Relaxed structures: Pm-3m LaAlO3(110) on R3m GeTe(11-20)

4 cells of LaAlO3(110) on 3 of GeTe(11-20), with [001] along [1-102]; the film is strained by +0.7% and −4.2% in the plane and +0.8% along its normal. The learned potential PET-MAD placed the film on the substrate, for up to three pairs of terminations. DFT then relaxed up to 6 Å on each side of the interface, with the rest of the substrate held and the rest of the film rigid, and the same atoms of each slab alone.

The interface (28 Al, 33 Ge, 28 La, 84 O and 33 Te atoms), relaxed in r2SCAN+rVV10:
206
Lattice="4.6005 6.0019 0 -8.358 6.0019 0 0 0 56" pbc="T T F"
Te -0.215 2.761 7.319
Te -4.253 8.762 7.319
Te 0.066 8.762 7.319
Ge -4.338 6.07 7.588
Ge -0.019 6.07 7.588
Ge 4.301 6.07 7.588
Ge -2.24 2.937 9.199
Ge 2.08 2.937 9.199
Ge -1.959 8.939 9.199
Te -6.555 5.783 9.392
Te -2.236 5.783 9.392
Te 2.084 5.783 9.392
Te -0.178 2.795 11.585
Te -4.216 8.796 11.585
Te 0.103 8.796 11.585
Ge -0.087 0.078 11.664
Ge -4.125 6.08 11.664
Ge 0.194 6.08 11.664
Ge -2.038 2.988 13.649
Ge 2.281 2.988 13.649
Te -6.506 5.795 13.649
Te -2.186 5.795 13.649
Te 2.133 5.795 13.649
Ge -1.757 8.99 13.649
Te -0.167 2.794 15.737
Ge -4.057 5.989 15.737
Ge 0.262 5.989 15.737
Ge 4.582 5.989 15.737
Te -4.206 8.796 15.737
Te 0.114 8.796 15.737
Ge -2.038 2.988 17.825
Ge 2.281 2.988 17.825
Te -6.506 5.795 17.825
Te -2.186 5.795 17.825
Te 2.133 5.795 17.825
Ge -1.757 8.99 17.825
Te -0.167 2.794 19.914
Ge -4.057 5.989 19.914
Ge 0.262 5.989 19.914
Ge 4.582 5.989 19.914
Te -4.206 8.796 19.914
Te 0.114 8.796 19.914
Ge -2.038 2.988 22.002
Ge 2.281 2.988 22.002
Te -6.506 5.795 22.002
Te -2.186 5.795 22.002
Te 2.133 5.795 22.002
Ge -1.757 8.99 22.002
Te -0.145 2.77 24.01
Ge 0.179 5.993 23.973
Te 0.076 8.764 24.04
Ge -8.345 6.002 24.1
Ge -4.198 6.08 24.092
Te -4.201 8.795 24.147
Ge -1.787 9.023 26.144
Ge -2.312 2.95 26.163
Te 2.042 5.7 26.25
Te -6.508 5.758 26.165
Ge 1.955 2.832 26.28
Te -2.178 5.82 26.326
Te -0.374 2.799 27.972
Ge 0.037 6.065 28.029
Te 0.312 8.691 28.181
Ge 4.037 6.168 28.437
Ge -3.952 6.132 28.492
Te -4.826 8.666 28.571
O -3.054 6.617 30.123
O 3.255 6.601 30.193
O 0.843 3.849 30.472
O -1.173 9.864 30.5
La -1.096 2.843 31.255
O -3.154 4.285 31.334
La 1.182 5.875 31.309
O -7.347 7.28 31.324
La -3.01 8.826 31.292
La -5.318 5.868 31.389
O -0.873 7.322 31.435
Al 2.012 2.929 31.478
O 3.318 4.334 31.517
Al -2.146 5.881 31.486
Al 4.326 5.901 31.537
Al 0.095 8.954 31.481
O -0.963 5.023 32.572
O -5.167 8.051 32.613
O 1.342 8.082 32.579
O -2.818 11.071 32.62
O -3.101 6.55 32.829
O 3.438 6.637 32.866
O 1.127 3.479 32.969
O -0.687 9.567 32.984
La 0.937 1.361 34.144
La -3.231 4.348 34.123
Al -0.001 4.352 34.096
La 3.232 4.352 34.124
O -5.35 5.883 34.124
O 1.147 5.866 34.055
Al -4.185 7.366 34.09
La -0.932 7.363 34.119
Al 2.293 7.378 34.08
O -3.036 8.863 34.079
Al -1.877 10.361 34.113
O -1.189 2.89 34.153
O -1.076 5.163 35.388
O 1.185 8.129 35.383
O -5.264 8.152 35.397
O -2.978 11.13 35.401
O 0.988 3.656 35.536
O -3.175 6.638 35.489
O 3.291 6.636 35.497
O -0.9 9.65 35.542
O 0.935 1.36 36.803
La -1.155 2.86 36.803
Al 2.086 2.86 36.803
O -3.244 4.361 36.803
O 3.235 4.361 36.803
La -5.334 5.861 36.803
Al -2.093 5.861 36.803
La 1.145 5.861 36.803
Al 4.386 5.861 36.803
O -0.944 7.362 36.803
La -3.034 8.862 36.803
Al 0.207 8.862 36.803
O 1.042 3.61 38.148
O -1.049 5.111 38.15
O -3.137 6.611 38.148
O 3.342 6.611 38.148
O -5.228 8.112 38.15
O 1.251 8.112 38.15
O -0.837 9.612 38.148
O -2.928 11.113 38.15
La 0.935 1.36 39.494
O -1.155 2.861 39.494
La -3.244 4.361 39.494
Al -0.003 4.361 39.494
La 3.235 4.361 39.494
O -5.334 5.862 39.494
O 1.145 5.862 39.494
Al -4.182 7.362 39.494
La -0.944 7.362 39.494
Al 2.297 7.362 39.494
O -3.034 8.863 39.494
Al -1.882 10.363 39.494
O 1.041 3.61 40.84
O -1.048 5.111 40.839
O -3.138 6.611 40.84
O 3.341 6.611 40.84
O -5.227 8.111 40.839
O 1.253 8.111 40.839
O -0.838 9.612 40.84
O -2.926 11.113 40.839
O 0.935 1.36 42.185
La -1.155 2.86 42.185
Al 2.086 2.86 42.185
O -3.244 4.361 42.185
O 3.235 4.361 42.185
La -5.334 5.861 42.185
Al -2.093 5.861 42.185
La 1.145 5.861 42.185
Al 4.386 5.861 42.185
O -0.944 7.362 42.185
La -3.034 8.862 42.185
Al 0.207 8.862 42.185
O 0.994 3.644 43.463
O -3.185 6.645 43.463
O 3.295 6.645 43.463
O -0.884 9.646 43.463
O -1.089 5.135 43.576
O -5.268 8.136 43.576
O 1.211 8.136 43.576
O -2.968 11.137 43.576
La 0.945 1.346 44.843
La -3.234 4.347 44.843
La 3.246 4.347 44.843
La -0.933 7.348 44.843
O -1.164 2.87 44.87
Al -0.007 4.365 44.881
O -5.343 5.871 44.87
O 1.137 5.871 44.87
Al -4.186 7.367 44.881
Al 2.293 7.367 44.881
O -3.042 8.872 44.87
Al -1.886 10.367 44.881
O 1.13 3.541 46.049
O -3.049 6.542 46.049
O 3.431 6.542 46.049
O -0.748 9.543 46.049
O -0.981 5.075 46.359
O -5.16 8.076 46.359
O 1.319 8.076 46.359
O -2.86 11.077 46.359
Al 1.989 2.932 47.497
Al -2.19 5.933 47.497
Al 4.289 5.933 47.497
Al 0.11 8.934 47.497
La -1.076 2.841 47.64
La -5.255 5.842 47.64
La 1.224 5.842 47.64
La -2.955 8.843 47.64
O -3.118 4.271 47.686
O -7.297 7.272 47.686
O -0.817 7.272 47.686
O -4.996 10.274 47.686
O 0.826 3.794 48.61
O -3.353 6.795 48.61
O 3.126 6.795 48.61
O -1.053 9.796 48.61

The strained slab of Pm-3m LaAlO3(110) alone (28 Al, 28 La and 84 O atoms), relaxed in r2SCAN+rVV10:
140
Lattice="4.6005 6.0019 0 -8.358 6.0019 0 0 0 32" pbc="T T F"
O 0.83 3.705 6.878
O -3.349 6.706 6.878
O 3.13 6.706 6.878
O -1.049 9.707 6.878
La -1.086 2.758 7.819
O -3.12 4.189 7.806
La -5.265 5.759 7.819
La 1.214 5.759 7.819
O -7.299 7.19 7.806
O -0.82 7.19 7.806
La -2.965 8.76 7.819
O -4.999 10.191 7.806
Al 1.985 2.849 7.987
Al -2.194 5.849 7.987
Al 4.286 5.849 7.987
Al 0.107 8.85 7.987
O -0.978 4.985 9.107
O -5.157 7.986 9.107
O 1.323 7.986 9.107
O -2.856 10.987 9.107
O 1.139 3.456 9.438
O -3.04 6.457 9.438
O 3.44 6.457 9.438
O -0.739 9.458 9.438
La 0.947 1.264 10.634
O -1.165 2.785 10.605
La -3.232 4.264 10.634
Al -0.006 4.278 10.601
La 3.247 4.264 10.634
O -5.344 5.786 10.605
O 1.136 5.786 10.605
Al -4.184 7.279 10.601
La -0.932 7.266 10.634
Al 2.295 7.279 10.601
O -3.043 8.787 10.605
Al -1.884 10.28 10.601
O -1.094 5.054 11.901
O -5.273 8.055 11.901
O 1.206 8.055 11.901
O -2.973 11.056 11.901
O 0.989 3.56 12.027
O -3.19 6.561 12.027
O 3.289 6.561 12.027
O -0.89 9.562 12.027
O 0.933 1.275 13.309
La -1.156 2.775 13.309
Al 2.085 2.775 13.308
O -3.245 4.276 13.309
O 3.234 4.276 13.309
La -5.335 5.776 13.309
Al -2.094 5.776 13.308
La 1.144 5.776 13.309
Al 4.385 5.776 13.308
O -0.945 7.277 13.309
La -3.035 8.777 13.309
Al 0.206 8.777 13.308
O 1.041 3.525 14.654
O -1.05 5.025 14.655
O -3.138 6.526 14.654
O 3.341 6.526 14.654
O -5.229 8.026 14.655
O 1.25 8.026 14.655
O -0.838 9.527 14.654
O -2.929 11.027 14.655
La 0.934 1.274 16
O -1.156 2.775 16
La -3.245 4.275 16
Al -0.004 4.275 15.999
La 3.234 4.275 16
O -5.335 5.776 16
O 1.144 5.776 16
Al -4.183 7.276 15.999
La -0.945 7.276 16
Al 2.296 7.276 15.999
O -3.035 8.777 16
Al -1.883 10.277 15.999
O 1.04 3.525 17.346
O -1.049 5.025 17.345
O -3.139 6.526 17.346
O 3.34 6.526 17.346
O -5.228 8.026 17.345
O 1.252 8.026 17.345
O -0.839 9.527 17.346
O -2.927 11.027 17.345
O 0.933 1.275 18.69
La -1.156 2.775 18.691
Al 2.085 2.775 18.69
O -3.245 4.276 18.69
O 3.234 4.276 18.69
La -5.335 5.776 18.691
Al -2.094 5.776 18.69
La 1.144 5.776 18.691
Al 4.385 5.776 18.69
O -0.945 7.277 18.69
La -3.035 8.777 18.691
Al 0.206 8.777 18.69
O 0.993 3.559 19.969
O -3.186 6.559 19.969
O 3.293 6.559 19.969
O -0.885 9.56 19.969
O -1.09 5.05 20.081
O -5.269 8.051 20.081
O 1.21 8.051 20.081
O -2.969 11.052 20.081
La 0.944 1.261 21.349
La -3.235 4.262 21.349
La 3.245 4.262 21.349
La -0.934 7.263 21.349
O -1.165 2.785 21.375
Al -0.008 4.28 21.387
O -5.344 5.786 21.375
O 1.135 5.786 21.375
Al -4.187 7.281 21.387
Al 2.292 7.281 21.387
O -3.043 8.787 21.375
Al -1.887 10.282 21.387
O 1.129 3.456 22.555
O -3.05 6.457 22.555
O 3.43 6.457 22.555
O -0.749 9.458 22.555
O -0.982 4.99 22.865
O -5.161 7.991 22.865
O 1.318 7.991 22.865
O -2.861 10.992 22.865
Al 1.988 2.847 24.003
Al -2.191 5.848 24.003
Al 4.288 5.848 24.003
Al 0.109 8.849 24.003
La -1.077 2.756 24.146
La -5.256 5.757 24.146
La 1.223 5.757 24.146
La -2.956 8.758 24.146
O -3.119 4.186 24.192
O -7.298 7.187 24.192
O -0.818 7.187 24.192
O -4.997 10.188 24.192
O 0.825 3.709 25.116
O -3.354 6.71 25.116
O 3.125 6.71 25.116
O -1.054 9.711 25.116
